Relaxed structures from a DFT study of interstitial C at the 1/2⟨111⟩ edge dislocation in Mo (Im-3m)

They can include metastable forms and reference structures, such as a clean host or a free molecule. Learned potentials proposed many of the starting structures, and made any amorphous part.

The defect in the dipole's cell (CMo609), relaxed in PBEsol with the first 423 atoms held:
610
Lattice="39.4671 0 0 0.48 30.9928 -2.5555 0 0 7.6665" pbc="T T T"
Mo 0.737 15.525 -1.279
Mo 19.166 15.548 -1.276
Mo 3.352 15.666 -1.283
Mo 16.553 15.688 -1.271
Mo 5.978 15.79 -1.285
Mo 13.926 15.808 -1.269
Mo 8.623 15.868 -1.281
Mo 11.278 15.875 -1.274
Mo 0.596 20.058 -1.292
Mo 3.249 20.169 -1.292
Mo 16.651 20.191 -1.264
Mo 5.921 20.255 -1.288
Mo 8.605 20.305 -1.281
Mo 11.294 20.31 -1.274
Mo 13.979 20.27 -1.267
Mo 39.84 24.508 -1.276
Mo 3.116 24.606 -1.279
Mo 16.776 24.633 -1.279
Mo 5.853 24.684 -1.278
Mo 8.585 24.732 -1.278
Mo 11.314 24.739 -1.277
Mo 14.043 24.704 -1.277
Mo 39.632 28.833 -1.274
Mo 2.982 28.958 -1.275
Mo 16.897 29.002 -1.282
Mo 5.782 29.067 -1.276
Mo 8.563 29.141 -1.276
Mo 14.105 29.103 -1.283
Mo 11.332 29.156 -1.281
Mo 7.921 9.15 -0.061
Mo 0.536 0.027 -0.001
Mo 17.433 0.123 -0.001
Mo 3.369 0.162 -0.002
Mo 6.193 0.287 -0.003
Mo 14.602 0.259 -0.001
Mo 8.998 0.365 -0.001
Mo 11.792 0.355 -0.001
Mo 26 4.092 0.002
Mo 28.751 4.053 -0.001
Mo 31.499 4.063 -0.003
Mo 34.255 4.121 -0.004
Mo 23.237 4.174 0.003
Mo 37.024 4.211 -0.005
Mo 0.342 4.321 -0.009
Mo 20.457 4.281 0.006
Mo 3.151 4.448 -0.015
Mo 17.654 4.41 0.012
Mo 6.005 4.602 -0.018
Mo 14.806 4.567 0.015
Mo 11.882 4.737 0
Mo 8.942 4.756 -0.001
Mo 26.061 8.509 -0.007
Mo 28.769 8.474 -0.003
Mo 31.477 8.481 0.001
Mo 34.185 8.527 0.005
Mo 23.36 8.578 -0.009
Mo 36.887 8.604 0.007
Mo 20.668 8.673 -0.008
Mo 39.581 8.703 0.005
Mo 2.783 8.817 0
Mo 17.996 8.785 -0.003
Mo 15.368 8.926 0.015
Mo 5.402 8.957 -0.021
Mo 10.372 9.237 0.008
Mo 34.122 12.977 0.009
Mo 23.472 13.054 -0.015
Mo 36.768 13.08 0.011
Mo 20.845 13.179 -0.012
Mo 39.395 13.207 0.009
Mo 2.541 13.349 0.006
Mo 18.233 13.32 -0.008
Mo 5.145 13.5 0.004
Mo 15.631 13.474 -0.004
Mo 7.76 13.626 0.002
Mo 13.021 13.609 -0.001
Mo 10.391 13.67 0
Mo 39.271 17.75 -0.011
Mo 2.426 17.883 -0.013
Mo 18.353 17.864 0.012
Mo 5.066 17.995 -0.012
Mo 15.719 17.981 0.014
Mo 7.724 18.072 -0.007
Mo 10.396 18.096 0.002
Mo 13.065 18.064 0.01
Mo 2.286 22.367 -0.008
Mo 15.813 22.448 0.007
Mo 4.986 22.452 -0.007
Mo 7.693 22.509 -0.004
Mo 10.401 22.529 0.001
Mo 13.109 22.507 0.004
Mo 2.124 26.756 0.004
Mo 4.898 26.854 0.002
Mo 7.657 26.924 0.001
Mo 10.407 26.95 0
Mo 13.156 26.926 -0.003
Mo 15.914 26.857 -0.004
Mo 38.594 30.931 -0.001
Mo 12.836 9.119 0.058
Mo 4.847 6.682 1.25
Mo 7.726 6.818 1.226
Mo 33.362 1.905 1.274
Mo 22.242 2.038 1.281
Mo 36.157 2.006 1.274
Mo 38.969 2.127 1.272
Mo 19.421 2.17 1.283
Mo 2.33 2.26 1.269
Mo 16.58 2.319 1.285
Mo 5.179 2.408 1.269
Mo 8.033 2.543 1.271
Mo 13.721 2.477 1.281
Mo 10.875 2.571 1.279
Mo 25.12 6.316 1.276
Mo 27.85 6.268 1.276
Mo 30.578 6.262 1.276
Mo 33.309 6.298 1.277
Mo 22.385 6.396 1.278
Mo 36.044 6.367 1.277
Mo 19.643 6.496 1.283
Mo 38.785 6.46 1.275
Mo 2.066 6.567 1.267
Mo 16.886 6.612 1.296
Mo 14.068 6.742 1.31
Mo 11.056 6.852 1.3
Mo 27.882 10.699 1.27
Mo 30.571 10.69 1.277
Mo 33.258 10.725 1.284
Mo 22.534 10.842 1.262
Mo 25.2 10.752 1.264
Mo 35.934 10.801 1.29
Mo 38.594 10.906 1.29
Mo 1.764 11.03 1.288
Mo 19.887 10.957 1.265
Mo 17.268 11.093 1.27
Mo 4.369 11.178 1.281
Mo 14.681 11.264 1.281
Mo 6.945 11.353 1.271
Mo 12.107 11.42 1.286
Mo 9.524 11.462 1.274
Mo 38.463 15.43 1.279
Mo 20.036 15.499 1.276
Mo 1.608 15.573 1.275
Mo 17.425 15.642 1.284
Mo 4.225 15.71 1.271
Mo 6.857 15.822 1.271
Mo 14.804 15.772 1.287
Mo 9.509 15.879 1.276
Mo 12.163 15.86 1.284
Mo 1.477 20.097 1.264
Mo 4.138 20.201 1.263
Mo 14.872 20.248 1.29
Mo 17.538 20.157 1.291
Mo 6.814 20.276 1.27
Mo 9.502 20.311 1.276
Mo 12.19 20.302 1.284
Mo 1.288 24.542 1.279
Mo 4.029 24.635 1.277
Mo 17.689 24.604 1.276
Mo 6.765 24.704 1.276
Mo 9.495 24.739 1.278
Mo 12.223 24.732 1.278
Mo 14.953 24.684 1.278
Mo 1.106 28.876 1.282
Mo 3.917 28.997 1.28
Mo 17.833 28.961 1.272
Mo 6.712 29.097 1.28
Mo 12.255 29.145 1.275
Mo 15.033 29.074 1.272
Mo 9.486 29.154 1.278
Mo 37.95 4.246 2.55
Mo 1.275 4.361 2.545
Mo 4.096 4.495 2.539
Mo 6.971 4.659 2.537
Mo 26.964 8.493 2.55
Mo 21.564 8.639 2.547
Mo 24.26 8.552 2.547
Mo 6.254 9.014 2.521
Mo 8.748 9.203 2.507
Mo 24.353 13.019 2.54
Mo 21.718 13.135 2.542
Mo 19.102 13.271 2.546
Mo 0.676 17.796 2.544
Mo 3.303 17.923 2.542
Mo 5.95 18.025 2.544
Mo 0.491 22.3 2.548
Mo 3.185 22.398 2.547
Mo 5.887 22.475 2.549
Mo 1.48 0.072 2.554
Mo 18.378 0.075 2.554
Mo 4.312 0.206 2.554
Mo 15.544 0.216 2.554
Mo 7.13 0.321 2.553
Mo 12.727 0.331 2.556
Mo 9.93 0.373 2.554
Mo 24.16 4.143 2.558
Mo 26.917 4.074 2.557
Mo 29.666 4.051 2.554
Mo 32.417 4.078 2.552
Mo 35.176 4.148 2.552
Mo 21.386 4.243 2.561
Mo 18.592 4.365 2.566
Mo 15.761 4.51 2.57
Mo 12.871 4.684 2.567
Mo 9.923 4.78 2.555
Mo 29.671 8.472 2.554
Mo 32.38 8.492 2.558
Mo 35.087 8.55 2.561
Mo 37.787 8.635 2.562
Mo 1.008 8.739 2.56
Mo 18.882 8.746 2.551
Mo 3.665 8.86 2.552
Mo 16.235 8.876 2.562
Mo 13.665 9.045 2.599
Mo 11.18 9.222 2.593
Mo 32.348 12.93 2.561
Mo 35.006 13.008 2.566
Mo 37.646 13.12 2.566
Mo 0.801 13.253 2.564
Mo 3.409 13.399 2.561
Mo 16.498 13.422 2.551
Mo 6.015 13.547 2.559
Mo 13.892 13.569 2.553
Mo 8.635 13.652 2.557
Mo 11.269 13.661 2.556
Mo 16.6 17.945 2.569
Mo 13.952 18.041 2.567
Mo 8.614 18.086 2.55
Mo 11.287 18.092 2.56
Mo 16.712 22.421 2.562
Mo 8.596 22.52 2.553
Mo 11.304 22.526 2.557
Mo 14.012 22.491 2.56
Mo 39.732 26.682 2.562
Mo 3.05 26.791 2.558
Mo 16.837 26.826 2.55
Mo 5.819 26.882 2.557
Mo 8.574 26.938 2.556
Mo 11.323 26.948 2.554
Mo 14.074 26.907 2.552
Mo 36.706 30.841 2.555
Mo 39.539 30.976 2.555
Mo 34.292 1.935 3.829
Mo 23.177 1.997 3.836
Mo 37.092 2.045 3.829
Mo 20.364 2.124 3.837
Mo 0.443 2.17 3.827
Mo 3.277 2.308 3.824
Mo 17.53 2.267 3.84
Mo 14.674 2.425 3.839
Mo 6.132 2.458 3.825
Mo 8.98 2.568 3.826
Mo 11.822 2.555 3.837
Mo 26.031 6.296 3.831
Mo 28.759 6.262 3.831
Mo 31.488 6.269 3.831
Mo 34.22 6.318 3.832
Mo 23.297 6.366 3.832
Mo 36.957 6.397 3.832
Mo 0.233 6.494 3.828
Mo 20.558 6.461 3.835
Mo 2.987 6.605 3.816
Mo 17.809 6.572 3.845
Mo 5.788 6.724 3.801
Mo 8.73 6.847 3.791
Mo 26.093 10.73 3.821
Mo 28.778 10.691 3.827
Mo 31.467 10.697 3.834
Mo 34.152 10.747 3.842
Mo 23.421 10.809 3.817
Mo 36.823 10.834 3.845
Mo 20.767 10.916 3.819
Mo 39.476 10.945 3.845
Mo 18.138 11.045 3.824
Mo 2.636 11.076 3.842
Mo 5.231 11.236 3.833
Mo 15.54 11.203 3.832
Mo 7.805 11.399 3.826
Mo 12.967 11.376 3.841
Mo 10.387 11.468 3.835
Mo 36.719 15.337 3.837
Mo 20.905 15.451 3.829
Mo 39.334 15.478 3.833
Mo 2.48 15.62 3.828
Mo 18.296 15.595 3.837
Mo 15.679 15.732 3.841
Mo 5.101 15.752 3.825
Mo 7.739 15.848 3.828
Mo 13.045 15.837 3.841
Mo 10.394 15.881 3.835
Mo 39.184 20.016 3.82
Mo 2.362 20.134 3.819
Mo 5.028 20.23 3.821
Mo 15.762 20.221 3.846
Mo 7.709 20.293 3.827
Mo 10.398 20.313 3.834
Mo 13.085 20.288 3.841
Mo 2.202 24.575 3.833
Mo 4.942 24.661 3.832
Mo 7.675 24.72 3.832
Mo 10.405 24.741 3.833
Mo 13.133 24.72 3.833
Mo 15.864 24.66 3.832
Mo 38.689 28.789 3.839
Mo 2.045 28.918 3.836
Mo 18.771 28.919 3.827
Mo 4.851 29.034 3.835
Mo 15.964 29.04 3.828
Mo 7.638 29.122 3.835
Mo 13.179 29.128 3.829
Mo 10.409 29.159 3.832
Mo 15.018 6.695 3.86
Mo 12.106 6.833 3.881
Mo 19.324 0.027 5.11
Mo 2.425 0.117 5.11
Mo 5.254 0.248 5.109
Mo 16.488 0.17 5.109
Mo 8.065 0.348 5.109
Mo 13.663 0.298 5.111
Mo 10.86 0.369 5.109
Mo 25.081 4.116 5.113
Mo 27.834 4.061 5.111
Mo 30.582 4.054 5.108
Mo 33.335 4.097 5.107
Mo 22.313 4.207 5.115
Mo 36.099 4.179 5.106
Mo 19.526 4.322 5.119
Mo 38.878 4.283 5.103
Mo 2.211 4.403 5.099
Mo 5.047 4.546 5.093
Mo 16.71 4.458 5.126
Mo 13.843 4.626 5.127
Mo 7.948 4.712 5.099
Mo 10.895 4.772 5.108
Mo 25.16 8.528 5.103
Mo 27.866 8.482 5.106
Mo 30.574 8.474 5.11
Mo 33.283 8.508 5.114
Mo 22.462 8.607 5.102
Mo 35.988 8.576 5.117
Mo 19.774 8.708 5.104
Mo 38.685 8.668 5.117
Mo 1.898 8.776 5.114
Mo 17.114 8.829 5.112
Mo 4.54 8.907 5.101
Mo 14.512 8.981 5.139
Mo 7.095 9.082 5.061
Mo 9.574 9.234 5.087
Mo 33.236 12.951 5.118
Mo 35.888 13.042 5.121
Mo 22.594 13.093 5.096
Mo 19.972 13.224 5.099
Mo 38.521 13.163 5.121
Mo 1.672 13.3 5.119
Mo 4.277 13.45 5.115
Mo 17.365 13.37 5.104
Mo 14.762 13.523 5.107
Mo 6.886 13.59 5.114
Mo 12.146 13.64 5.111
Mo 9.513 13.667 5.112
Mo 38.4 17.703 5.101
Mo 1.55 17.84 5.099
Mo 17.478 17.906 5.124
Mo 4.184 17.96 5.098
Mo 14.837 18.013 5.123
Mo 6.836 18.051 5.101
Mo 9.504 18.094 5.109
Mo 12.177 18.081 5.118
Mo 1.388 22.334 5.103
Mo 4.085 22.426 5.103
Mo 17.611 22.392 5.118
Mo 6.79 22.494 5.105
Mo 9.499 22.527 5.11
Mo 12.207 22.519 5.113
Mo 14.913 22.471 5.117
Mo 1.196 26.72 5.116
Mo 3.974 26.824 5.113
Mo 17.761 26.792 5.105
Mo 6.739 26.905 5.112
Mo 9.491 26.947 5.111
Mo 12.239 26.94 5.108
Mo 14.993 26.884 5.107
Mo 37.65 30.886 5.111
Mo 20.75 30.972 5.11
Mo 12.011 9.179 5.168
Mo 6.746 6.771 6.35
Mo 35.223 1.969 6.385
Mo 21.304 2.08 6.392
Mo 38.03 2.085 6.383
Mo 1.385 2.214 6.382
Mo 18.477 2.218 6.394
Mo 4.227 2.357 6.38
Mo 15.628 2.372 6.396
Mo 7.084 2.505 6.384
Mo 12.77 2.521 6.391
Mo 9.927 2.575 6.386
Mo 24.209 6.34 6.387
Mo 26.94 6.28 6.386
Mo 29.668 6.26 6.387
Mo 32.398 6.281 6.387
Mo 35.132 6.341 6.387
Mo 21.472 6.427 6.389
Mo 37.871 6.428 6.387
Mo 1.149 6.53 6.381
Mo 18.727 6.533 6.397
Mo 3.913 6.644 6.367
Mo 15.956 6.653 6.412
Mo 13.098 6.794 6.433
Mo 9.837 6.851 6.375
Mo 26.987 10.712 6.378
Mo 29.674 10.688 6.385
Mo 32.363 10.709 6.392
Mo 24.31 10.779 6.374
Mo 35.044 10.772 6.399
Mo 21.649 10.878 6.373
Mo 37.71 10.868 6.401
Mo 0.888 10.987 6.401
Mo 19.011 11 6.377
Mo 3.505 11.125 6.396
Mo 16.403 11.146 6.383
Mo 6.089 11.297 6.385
Mo 13.826 11.325 6.396
Mo 8.665 11.438 6.381
Mo 11.248 11.452 6.396
Mo 37.592 15.383 6.391
Mo 29.686 19.52 -1.298
Mo 27.11 19.637 -1.308
Mo 32.281 19.591 -1.278
Mo 24.53 19.796 -1.292
Mo 34.847 19.765 -1.282
Mo 37.441 19.926 -1.289
Mo 21.933 19.952 -1.278
Mo 19.304 20.083 -1.268
Mo 27.932 24.208 -1.262
Mo 25.039 24.314 -1.317
Mo 22.256 24.43 -1.294
Mo 37.089 24.399 -1.26
Mo 19.511 24.538 -1.283
Mo 31.094 28.433 -1.257
Mo 28.249 28.454 -1.268
Mo 25.387 28.591 -1.275
Mo 33.948 28.552 -1.263
Mo 22.537 28.738 -1.284
Mo 36.799 28.697 -1.268
Mo 19.707 28.876 -1.284
Mo 31.364 24.145 -1.191
Mo 34.288 24.283 -1.239
Mo 28.894 21.788 -0.057
Mo 26.406 21.955 -0.084
Mo 28.784 12.907 -0.01
Mo 31.458 12.913 0.002
Mo 26.119 12.957 -0.016
Mo 28.8 17.328 -0.019
Mo 31.439 17.339 -0.012
Mo 26.176 17.426 -0.016
Mo 34.063 17.448 -0.007
Mo 23.572 17.573 -0.008
Mo 36.666 17.601 -0.008
Mo 20.969 17.726 0.003
Mo 33.825 21.989 0.033
Mo 23.832 22.124 -0.024
Mo 36.412 22.142 0.003
Mo 21.186 22.253 -0.002
Mo 39.067 22.263 -0.006
Mo 18.506 22.359 0.005
Mo 30.147 26.218 0.022
Mo 27.187 26.333 0.006
Mo 33.107 26.352 0.032
Mo 24.297 26.502 -0.014
Mo 35.981 26.511 0.021
Mo 21.474 26.638 -0.013
Mo 38.801 26.642 0.009
Mo 18.685 26.756 -0.008
Mo 30.145 30.63 0.007
Mo 27.348 30.676 0.005
Mo 32.944 30.682 0.007
Mo 24.526 30.789 0.002
Mo 35.765 30.799 0.002
Mo 21.693 30.927 -0.001
Mo 31.336 21.778 0.061
Mo 27.97 19.556 1.238
Mo 25.381 19.722 1.248
Mo 25.959 24.262 1.231
Mo 30.587 1.848 1.279
Mo 25.04 1.929 1.281
Mo 27.82 1.858 1.283
Mo 27.908 15.138 1.263
Mo 30.563 15.114 1.272
Mo 25.267 15.226 1.26
Mo 33.216 15.176 1.281
Mo 35.848 15.29 1.282
Mo 22.646 15.356 1.267
Mo 30.569 19.493 1.254
Mo 33.142 19.637 1.28
Mo 35.71 19.821 1.27
Mo 22.799 19.904 1.273
Mo 20.183 20.04 1.285
Mo 38.312 19.972 1.265
Mo 28.896 24.128 1.335
Mo 32.361 24.189 1.343
Mo 35.23 24.322 1.308
Mo 23.173 24.392 1.254
Mo 38.009 24.436 1.287
Mo 20.424 24.504 1.27
Mo 29.194 28.433 1.287
Mo 26.344 28.535 1.282
Mo 32.041 28.463 1.294
Mo 34.898 28.598 1.29
Mo 23.485 28.688 1.274
Mo 37.747 28.744 1.286
Mo 20.647 28.831 1.271
Mo 27.187 21.825 2.426
Mo 27.006 12.934 2.541
Mo 29.676 12.902 2.549
Mo 29.684 17.317 2.543
Mo 27.05 17.388 2.542
Mo 32.322 17.36 2.549
Mo 24.441 17.527 2.547
Mo 34.933 17.498 2.549
Mo 37.534 17.652 2.547
Mo 29.736 21.657 2.519
Mo 24.678 22.075 2.522
Mo 22.066 22.212 2.549
Mo 25.248 26.45 2.543
Mo 22.41 26.595 2.541
Mo 19.612 26.719 2.547
Mo 21.838 17.677 2.555
Mo 19.227 17.819 2.564
Mo 32.176 21.849 2.616
Mo 34.684 22.042 2.574
Mo 37.294 22.186 2.553
Mo 19.401 22.324 2.56
Mo 31.129 26.24 2.568
Mo 28.182 26.323 2.577
Mo 34.072 26.408 2.583
Mo 36.926 26.557 2.571
Mo 28.282 30.649 2.561
Mo 31.075 30.636 2.562
Mo 25.468 30.745 2.559
Mo 33.881 30.717 2.561
Mo 22.638 30.88 2.555
C 28.609 23.205 3.279
Mo 28.744 1.847 3.837
Mo 25.969 1.898 3.838
Mo 31.512 1.862 3.833
Mo 28.792 15.122 3.822
Mo 31.449 15.128 3.832
Mo 26.144 15.191 3.815
Mo 34.098 15.207 3.838
Mo 23.518 15.309 3.82
Mo 28.827 19.531 3.812
Mo 31.42 19.543 3.828
Mo 26.251 19.682 3.81
Mo 33.992 19.703 3.834
Mo 23.668 19.852 3.825
Mo 36.573 19.876 3.824
Mo 21.06 19.997 3.838
Mo 18.422 20.12 3.845
Mo 26.9 24.228 3.785
Mo 24.092 24.356 3.812
Mo 21.337 24.467 3.821
Mo 38.925 24.474 3.839
Mo 18.599 24.572 3.83
Mo 27.296 28.492 3.842
Mo 32.989 28.499 3.848
Mo 24.435 28.64 3.832
Mo 35.85 28.648 3.845
Mo 21.591 28.784 3.826
Mo 30.404 24.11 3.907
Mo 33.348 24.238 3.883
Mo 36.166 24.361 3.857
Mo 30.153 28.43 3.854
Mo 28.103 21.883 4.998
Mo 27.894 12.919 5.098
Mo 30.568 12.904 5.109
Mo 25.234 12.985 5.094
Mo 30.563 17.325 5.1
Mo 27.924 17.353 5.098
Mo 33.192 17.405 5.104
Mo 25.309 17.477 5.099
Mo 35.798 17.55 5.104
Mo 22.707 17.627 5.107
Mo 20.099 17.774 5.117
Mo 25.567 22.021 5.056
Mo 35.541 22.098 5.122
Mo 22.954 22.172 5.101
Mo 38.177 22.226 5.107
Mo 20.296 22.29 5.113
Mo 29.172 26.233 5.142
Mo 26.214 26.413 5.119
Mo 35.032 26.462 5.134
Mo 23.35 26.551 5.097
Mo 37.866 26.601 5.124
Mo 20.542 26.679 5.101
Mo 29.213 30.633 5.117
Mo 26.409 30.708 5.116
Mo 32.01 30.655 5.12
Mo 23.581 30.834 5.111
Mo 34.821 30.756 5.114
Mo 30.547 21.71 5.168
Mo 32.993 21.921 5.156
Mo 32.142 26.307 5.15
Mo 29.665 1.842 6.392
Mo 26.895 1.875 6.394
Mo 32.435 1.88 6.387
Mo 24.109 1.963 6.392
Mo 29.678 15.114 6.38
Mo 32.335 15.149 6.389
Mo 27.024 15.16 6.37
Mo 34.974 15.247 6.394
Mo 24.392 15.267 6.372
Mo 21.775 15.402 6.381
